Relaxed structures: SrPbAsI

In SrPbAsI, every As atom was replaced by P, Sb or Bi. Each began in the structure of SrPbAsI, and the atoms and the lattice relaxed within its symmetry.

SrPbPI (Pmm2), held on the lattice of SrPbAsI, relaxed in PBE+D3(BJ) (VASP):
{"group": "Pmm2", "cell": {"a": 4.343, "b": 5.021, "c": 8.312}, "sites": [["I", "1b", 0, 0.5, 0.8343], ["P", "1c", 0.5, 0, 0.3051], ["Pb", "1a", 0, 0, 0.5069], ["Sr", "1d", 0.5, 0.5, 0.1175]]}
